Relaxed structures: monolayer MoSSe (S side down) on W(100)

The learned potential PET-MAD placed the sheet on the contact. DFT then relaxed the sheet and the contact's outer planes.

The sheet on a slab of the contact (Mo12S12Se12W66), relaxed in r2SCAN+rVV10:
102
Lattice="-9.71 0 0 3.2367 -11.2121 0 0 0 27.2561" pbc="T T F"
W -4.561 -10.193 7.041
W 2.207 -9.174 7.041
W -0.736 -8.154 7.041
W -3.678 -7.135 7.041
W -6.62 -6.116 7.041
W 0.147 -5.096 7.041
W -2.795 -4.077 7.041
W -5.738 -3.058 7.041
W -8.68 -2.039 7.041
W -1.913 -1.019 7.041
W -4.855 0 7.041
W 0.294 -10.193 8.45
W -2.648 -9.174 8.45
W -5.591 -8.154 8.45
W 1.177 -7.135 8.45
W -1.765 -6.116 8.45
W -4.708 -5.096 8.45
W -7.65 -4.077 8.45
W -0.883 -3.058 8.45
W -3.825 -2.039 8.45
W -6.768 -1.019 8.45
W 0 0 8.45
W -4.561 -10.193 10.091
W 2.207 -9.174 10.091
W -0.736 -8.154 10.091
W -3.678 -7.135 10.091
W -6.62 -6.116 10.091
W 0.147 -5.096 10.091
W -2.795 -4.077 10.091
W -5.738 -3.058 10.091
W -8.68 -2.039 10.091
W -1.913 -1.019 10.091
W -4.855 0 10.091
W 0.294 -10.193 11.629
W -2.648 -9.174 11.629
W -5.591 -8.154 11.629
W 1.177 -7.135 11.629
W -1.765 -6.116 11.629
W -4.708 -5.096 11.629
W -7.65 -4.077 11.629
W -0.883 -3.058 11.629
W -3.825 -2.039 11.629
W -6.768 -1.019 11.629
W 0 0 11.629
W -0.742 -8.16 13.249
W -6.617 -6.113 13.219
W -8.675 -2.019 13.24
W -1.605 -11.2 13.279
W -4.543 -10.198 13.251
W 2.216 -9.185 13.256
W -3.671 -7.149 13.266
W 0.132 -5.088 13.256
W -2.8 -4.079 13.285
W -5.741 -3.036 13.272
W -1.918 -1.035 13.283
W -2.565 -9.139 14.714
W -5.584 -8.156 14.716
W -7.685 -4.082 14.698
W -0.896 -3.073 14.713
W -6.765 -0.947 14.689
W 0.009 -0.055 14.671
W 0.316 -10.235 14.806
W 1.151 -7.172 14.753
W -1.848 -6.097 14.84
W -4.711 -5.052 14.935
W -3.896 -2.084 14.935
S -6.67 -6.131 15.806
S -0.169 -6.264 16.806
S -3.44 -6.125 16.806
S -5.072 -3.274 16.777
S -3.61 -0.359 16.796
S 1.246 -8.751 16.857
S -1.808 -3.277 16.888
S -1.992 -8.911 17.02
S -5.232 -8.783 17.014
S -8.247 -3.47 16.959
S -6.764 -0.487 16.999
S -0.207 -0.425 16.969
Mo 1.306 -10.735 18.413
Mo -1.847 -5.188 18.393
Mo -5.074 -5.139 18.42
Mo -0.204 -2.363 18.416
Mo -3.466 -2.31 18.366
Mo -1.917 -10.798 18.527
Mo -5.13 -10.715 18.523
Mo -0.335 -7.973 18.516
Mo -6.86 -7.873 18.547
Mo -3.581 -7.891 18.523
Mo 1.334 -5.324 18.517
Mo -6.68 -2.405 18.464
Se -1.862 -3.286 20.045
Se -3.492 -6.006 20.125
Se -8.34 -3.349 20.119
Se -5.036 -3.289 20.086
Se -3.481 -0.512 20.121
Se -0.307 -0.495 20.113
Se -1.971 -8.901 20.208
Se 1.306 -8.919 20.173
Se -5.203 -8.839 20.208
Se -0.309 -6.088 20.182
Se -6.676 -6.024 20.163
Se -6.775 -0.541 20.194

The sheet on a slab of the contact (Mo12S12Se12W77), relaxed in r2SCAN+rVV10:
113
Lattice="-9.71 0 0 3.2367 -11.2121 0 0 0 28.8476" pbc="T T F"
W 0.294 -10.193 7.042
W -2.648 -9.174 7.042
W -5.591 -8.154 7.042
W 1.177 -7.135 7.042
W -1.765 -6.116 7.042
W -4.708 -5.096 7.042
W -7.65 -4.077 7.042
W -0.883 -3.058 7.042
W -3.825 -2.039 7.042
W -6.768 -1.019 7.042
W 0 0 7.042
W -4.561 -10.193 8.458
W 2.207 -9.174 8.458
W -0.736 -8.154 8.458
W -3.678 -7.135 8.458
W -6.62 -6.116 8.458
W 0.147 -5.096 8.458
W -2.795 -4.077 8.458
W -5.738 -3.058 8.458
W -8.68 -2.039 8.458
W -1.913 -1.019 8.458
W -4.855 0 8.458
W 0.294 -10.193 10.08
W -2.648 -9.174 10.08
W -5.591 -8.154 10.08
W 1.177 -7.135 10.08
W -1.765 -6.116 10.08
W -4.708 -5.096 10.08
W -7.65 -4.077 10.08
W -0.883 -3.058 10.08
W -3.825 -2.039 10.08
W -6.768 -1.019 10.08
W 0 0 10.08
W -4.561 -10.193 11.657
W 2.207 -9.174 11.657
W -0.736 -8.154 11.657
W -3.678 -7.135 11.657
W -6.62 -6.116 11.657
W 0.147 -5.096 11.657
W -2.795 -4.077 11.657
W -5.738 -3.058 11.657
W -8.68 -2.039 11.657
W -1.913 -1.019 11.657
W -4.855 0 11.657
W 0.294 -10.193 13.228
W -2.648 -9.174 13.228
W -5.591 -8.154 13.228
W 1.177 -7.135 13.228
W -1.765 -6.116 13.228
W -4.708 -5.096 13.228
W -7.65 -4.077 13.228
W -0.883 -3.058 13.228
W -3.825 -2.039 13.228
W -6.768 -1.019 13.228
W 0 0 13.228
W -4.555 -10.202 14.845
W 2.21 -9.17 14.804
W -0.749 -8.146 14.835
W 0.153 -5.079 14.816
W -8.665 -2.043 14.827
W -1.901 -1.033 14.834
W -4.863 -0.005 14.833
W -3.686 -7.137 14.867
W -6.623 -6.096 14.851
W -2.802 -4.094 14.862
W -5.726 -3.05 14.856
W 0.278 -10.235 16.342
W 1.145 -7.142 16.293
W -1.757 -6.131 16.303
W -7.644 -4.007 16.284
W -0.869 -3.103 16.261
W -6.7 -0.99 16.308
W -9.696 0.001 16.314
W -2.721 -9.156 16.414
W -3.8 -2.063 16.381
W -5.594 -8.11 16.534
W -4.78 -5.133 16.507
S 2.161 -9.195 17.407
S -1.055 -9.316 18.404
S -4.306 -9.19 18.393
S -5.94 -6.332 18.363
S -4.468 -3.405 18.386
S -2.678 -6.337 18.482
S -2.861 -0.61 18.452
S 0.596 -6.521 18.552
S -7.628 -3.535 18.587
S -1.072 -3.477 18.562
S -6.102 -0.754 18.613
S -9.33 -0.636 18.604
Mo -5.931 -8.191 20.007
Mo -2.716 -8.243 19.988
Mo -4.335 -5.364 19.956
Mo -1.07 -5.416 20.005
Mo -2.788 -2.583 20.012
Mo -1.21 -11.029 20.107
Mo -4.45 -10.949 20.119
Mo 1.993 -10.931 20.132
Mo 0.465 -8.38 20.103
Mo -7.542 -5.455 20.053
Mo -6.019 -2.64 20.118
Mo 0.481 -2.562 20.118
Se -2.728 -6.337 21.637
Se -4.359 -9.06 21.72
Se 2.171 -9.077 21.742
Se 0.508 -6.406 21.704
Se -5.899 -6.342 21.675
Se -4.345 -3.568 21.714
Se -1.167 -3.554 21.71
Se -1.175 -9.145 21.773
Se -7.636 -3.598 21.789
Se -2.796 -0.758 21.761
Se -9.309 -0.682 21.802
Se -6.074 -0.745 21.802
